Relaxed structures: Fm-3m CaS(100) on Cc Ga2Se3(010)

8 cells of CaS(100) on 3 of Ga2Se3(010), with [01-1] along [101]; the film is strained by +1.1% and −3.3% in the plane and +0.6% along its normal. The learned potential PET-MAD placed the film on the substrate, for up to three pairs of terminations. DFT then relaxed up to 6 Å on each side of the interface, with the rest of the substrate held and the rest of the film rigid, and the same atoms of each slab alone.

The interface (56 Ca, 48 Ga, 56 S and 72 Se atoms), relaxed in r2SCAN+rVV10:
232
Lattice="4.5158 6.3271 0 -15.4574 6.3271 0 0 0 56" pbc="T T F"
Se -11.115 5.337 7.264
Se -4.457 5.337 7.264
Se 2.2 5.337 7.264
Se 0.116 2.292 7.417
Se -8.683 8.619 7.417
Se -2.026 8.619 7.417
Ga -9.167 6.401 7.872
Ga -2.509 6.401 7.872
Ga 4.149 6.401 7.872
Se -3.367 2.235 9.249
Se -12.166 8.562 9.249
Se -5.508 8.562 9.249
Ga -12.035 6.078 9.333
Ga -5.377 6.078 9.333
Ga 1.281 6.078 9.333
Ga -1.055 2.98 9.353
Ga -9.855 9.307 9.353
Ga -3.197 9.307 9.353
Se -7.743 5.409 9.538
Se -1.085 5.409 9.538
Se -9.884 11.736 9.538
Ga -4.388 3.164 11.276
Se -10.97 5.493 11.348
Se -4.313 5.493 11.348
Se 2.345 5.493 11.348
Ga -13.187 9.491 11.276
Ga -6.529 9.491 11.276
Se 0.042 2.112 11.366
Se -8.757 8.439 11.366
Se -2.1 8.439 11.366
Se -3.293 2.11 13.21
Se -7.607 5.497 13.23
Se -0.95 5.497 13.23
Se -12.092 8.437 13.21
Se -5.434 8.437 13.21
Se -9.749 11.824 13.23
Ga -1.078 3.166 13.274
Ga -9.878 9.492 13.274
Ga -3.22 9.492 13.274
Se -11.105 5.426 15.092
Se -4.448 5.426 15.092
Se 2.21 5.426 15.092
Ga -4.362 2.971 15.239
Ga -8.762 6.134 15.167
Ga -2.104 6.135 15.167
Ga -13.162 9.298 15.239
Ga -6.504 9.298 15.239
Ga -10.904 12.462 15.167
Se -0.048 2.263 15.314
Se -8.847 8.59 15.314
Se -2.19 8.59 15.314
Ga -12.135 6.329 17.132
Ga -5.478 6.329 17.132
Ga 1.18 6.329 17.132
Se -3.208 2.333 17.176
Se -7.692 5.274 17.196
Se -1.035 5.274 17.196
Se -12.007 8.66 17.176
Se -5.35 8.66 17.176
Se -9.834 11.601 17.196
Se -11.021 5.274 19.042
Se -4.364 5.274 19.042
Se 2.294 5.274 19.042
Se 0.121 2.333 19.062
Ga -8.807 6.329 19.106
Ga -2.149 6.329 19.106
Ga 4.509 6.329 19.106
Se -8.678 8.66 19.062
Se -2.021 8.66 19.062
Se -3.377 2.263 20.924
Se -12.176 8.59 20.924
Se -5.518 8.59 20.924
Ga -1.033 2.971 20.999
Ga -9.833 9.298 20.999
Ga -3.175 9.298 20.999
Se -7.776 5.426 21.146
Se -1.119 5.426 21.146
Ga -12.091 6.135 21.071
Ga -5.433 6.134 21.071
Ga 1.224 6.134 21.071
Se -9.918 11.753 21.146
Se 0.036 2.11 23.029
Ga -4.407 3.165 22.964
Ga 2.251 3.166 22.964
Se -10.936 5.497 23.008
Se -4.279 5.497 23.008
Se 2.379 5.497 23.008
Se -8.763 8.437 23.029
Se -2.106 8.437 23.029
Ga -6.549 9.492 22.964
Se -0.962 5.502 24.711
Se -3.267 2.069 24.81
Ga -1.089 3.197 24.886
Se -7.8 5.522 24.935
Se -12.071 8.421 24.884
Se -9.683 11.769 24.86
Ga -7.756 3.186 24.956
Se -5.495 8.505 24.966
Ga -9.826 9.449 25.01
Se -4.365 5.392 26.704
Ga -2.024 6.111 26.695
Ga -10.929 12.463 26.702
Ga -4.374 2.978 26.765
Se 2.159 5.5 26.755
Ga -13.252 9.407 26.751
Se -0.068 2.266 26.895
Se -2.143 8.549 26.933
Ga -8.687 6.082 27.043
Se -8.834 8.565 27.131
Ga -6.521 9.333 27.064
Se -11.073 5.442 27.412
Se -3.118 2.289 28.648
Se -1.06 5.202 28.671
Se -7.469 5.091 28.835
Ga 1.017 6.293 28.829
Se -5.108 8.422 28.755
Se -12.171 8.853 28.787
Se -10.184 11.701 28.833
Ga -5.301 6.045 28.855
Ga -12.73 6.597 29.065
S -4.319 5.372 30.969
S 1.458 5.997 31.164
Ca -3.688 2.545 31.466
Ca 1.965 3.221 31.489
Ca -1.456 5.677 31.475
Ca 4.237 6.406 31.504
S -12.873 6.729 31.49
S -0.836 2.857 31.62
Ca -4.735 8.156 31.618
S -1.912 8.425 31.642
Ca -7.077 4.869 31.651
Ca -10.127 7.244 31.696
Ca -7.97 10.28 31.693
S -9.799 4.516 31.761
S -7.458 7.629 31.764
S -10.736 9.969 31.778
S -3.643 2.497 34.375
Ca -0.86 2.875 34.383
S 1.903 3.288 34.402
S -1.396 5.645 34.377
S 4.158 6.443 34.405
Ca -1.907 8.416 34.412
Ca -9.729 4.463 34.49
S -6.909 4.854 34.483
Ca -4.179 5.264 34.517
Ca 1.391 6.044 34.453
Ca -13.013 6.827 34.475
S -10.262 7.229 34.508
Ca -7.463 7.626 34.494
S -4.67 7.99 34.474
Ca -10.766 9.995 34.484
S -7.994 10.413 34.508
Ca -3.646 2.485 37.302
S -0.867 2.88 37.302
Ca 1.912 3.276 37.302
S -9.725 4.462 37.302
Ca -6.946 4.857 37.302
S -4.167 5.253 37.302
Ca -1.388 5.648 37.302
S 1.391 6.044 37.302
Ca 4.17 6.439 37.302
S -13.024 6.835 37.302
Ca -10.246 7.23 37.302
S -7.467 7.625 37.302
Ca -4.688 8.021 37.302
S -1.909 8.416 37.302
S -10.767 9.998 37.302
Ca -7.988 10.394 37.302
S -3.646 2.485 40.161
Ca -0.867 2.88 40.161
S 1.912 3.276 40.161
Ca -9.725 4.462 40.161
S -6.946 4.857 40.161
Ca -4.167 5.253 40.161
S -1.388 5.648 40.161
Ca 1.391 6.044 40.161
S 4.17 6.439 40.161
Ca -13.024 6.835 40.161
S -10.246 7.23 40.161
Ca -7.467 7.625 40.161
S -4.688 8.021 40.161
Ca -1.909 8.416 40.161
Ca -10.767 9.998 40.161
S -7.988 10.394 40.161
Ca -3.646 2.485 43.019
S -0.867 2.88 43.019
Ca 1.912 3.276 43.019
S -9.725 4.462 43.019
Ca -6.946 4.857 43.019
S -4.167 5.253 43.019
Ca -1.388 5.648 43.019
S 1.391 6.044 43.019
Ca 4.17 6.439 43.019
S -13.024 6.835 43.019
Ca -10.246 7.23 43.019
S -7.467 7.625 43.019
Ca -4.688 8.021 43.019
S -1.909 8.416 43.019
S -10.767 9.998 43.019
Ca -7.988 10.394 43.019
S -3.646 2.487 45.85
S 1.912 3.278 45.85
S -6.945 4.859 45.85
S -1.388 5.65 45.85
S 4.17 6.441 45.85
S -10.245 7.232 45.85
S -4.688 8.023 45.85
S -7.987 10.396 45.85
Ca -0.865 2.881 45.885
Ca -9.723 4.463 45.885
Ca -4.165 5.254 45.885
Ca 1.392 6.045 45.885
Ca -13.023 6.835 45.885
Ca -7.465 7.626 45.885
Ca -1.907 8.417 45.885
Ca -10.765 9.999 45.885
Ca -3.643 2.485 48.652
S -0.865 2.882 48.736
Ca 1.914 3.276 48.652
S -9.722 4.464 48.736
Ca -6.943 4.858 48.652
S -4.165 5.255 48.736
Ca -1.385 5.649 48.652
S 1.393 6.046 48.736
Ca 4.172 6.44 48.652
S -13.022 6.837 48.736
Ca -10.243 7.23 48.652
S -7.464 7.627 48.736
Ca -4.685 8.021 48.652
S -1.907 8.418 48.736
S -10.764 10 48.736
Ca -7.985 10.394 48.652

The strained slab of Fm-3m CaS(100) alone (56 Ca and 56 S atoms), relaxed in r2SCAN+rVV10:
112
Lattice="4.5158 6.3271 0 -15.4574 6.3271 0 0 0 30.24" pbc="T T F"
S -0.866 2.881 6.543
S -9.724 4.463 6.543
S -4.166 5.254 6.543
S 1.392 6.045 6.543
S -13.024 6.836 6.543
S -7.466 7.626 6.543
S -1.908 8.417 6.543
S -10.766 9.999 6.543
Ca -3.645 2.485 6.638
Ca 1.913 3.276 6.638
Ca -6.945 4.858 6.638
Ca -1.387 5.649 6.638
Ca 4.17 6.44 6.638
Ca -10.245 7.231 6.638
Ca -4.687 8.022 6.638
Ca -7.987 10.394 6.638
S -3.646 2.485 9.425
Ca -0.867 2.88 9.403
S 1.912 3.276 9.425
Ca -9.724 4.462 9.403
S -6.946 4.858 9.425
Ca -4.167 5.253 9.403
S -1.388 5.649 9.425
Ca 1.391 6.044 9.403
S 4.17 6.44 9.425
Ca -13.024 6.835 9.403
S -10.245 7.231 9.425
Ca -7.466 7.626 9.403
S -4.688 8.021 9.425
Ca -1.909 8.417 9.403
Ca -10.766 9.998 9.403
S -7.987 10.394 9.425
Ca -3.646 2.485 12.262
S -0.867 2.88 12.262
Ca 1.912 3.276 12.262
S -9.725 4.462 12.262
Ca -6.946 4.857 12.262
S -4.167 5.253 12.262
Ca -1.388 5.648 12.262
S 1.391 6.044 12.262
Ca 4.17 6.439 12.262
S -13.024 6.835 12.262
Ca -10.246 7.23 12.262
S -7.467 7.625 12.262
Ca -4.688 8.021 12.262
S -1.909 8.416 12.262
S -10.767 9.998 12.262
Ca -7.988 10.394 12.262
S -3.646 2.485 15.121
Ca -0.867 2.88 15.121
S 1.912 3.276 15.121
Ca -9.725 4.462 15.121
S -6.946 4.857 15.121
Ca -4.167 5.253 15.121
S -1.388 5.648 15.121
Ca 1.391 6.044 15.121
S 4.17 6.439 15.121
Ca -13.024 6.835 15.121
S -10.246 7.23 15.121
Ca -7.467 7.625 15.121
S -4.688 8.021 15.121
Ca -1.909 8.416 15.121
Ca -10.767 9.998 15.121
S -7.988 10.394 15.121
Ca -3.646 2.485 17.98
S -0.867 2.88 17.98
Ca 1.912 3.276 17.98
S -9.725 4.462 17.98
Ca -6.946 4.857 17.98
S -4.167 5.253 17.98
Ca -1.388 5.648 17.98
S 1.391 6.044 17.98
Ca 4.17 6.439 17.98
S -13.024 6.835 17.98
Ca -10.246 7.23 17.98
S -7.467 7.625 17.98
Ca -4.688 8.021 17.98
S -1.909 8.416 17.98
S -10.767 9.998 17.98
Ca -7.988 10.394 17.98
S -3.646 2.487 20.81
Ca -0.865 2.881 20.845
S 1.912 3.278 20.81
Ca -9.723 4.463 20.845
S -6.945 4.859 20.81
Ca -4.165 5.254 20.845
S -1.388 5.65 20.81
Ca 1.392 6.045 20.845
S 4.17 6.441 20.81
Ca -13.023 6.835 20.845
S -10.245 7.232 20.81
Ca -7.465 7.626 20.845
S -4.688 8.023 20.81
Ca -1.907 8.417 20.845
Ca -10.765 9.999 20.845
S -7.987 10.396 20.81
Ca -3.643 2.485 23.613
Ca 1.914 3.276 23.613
Ca -6.943 4.858 23.613
Ca -1.385 5.649 23.613
Ca 4.172 6.44 23.613
Ca -10.243 7.23 23.613
Ca -4.685 8.021 23.613
Ca -7.985 10.394 23.613
S -0.865 2.882 23.696
S -9.722 4.464 23.696
S -4.165 5.255 23.696
S 1.393 6.046 23.696
S -13.022 6.837 23.696
S -7.464 7.627 23.696
S -1.907 8.418 23.696
S -10.764 10 23.696
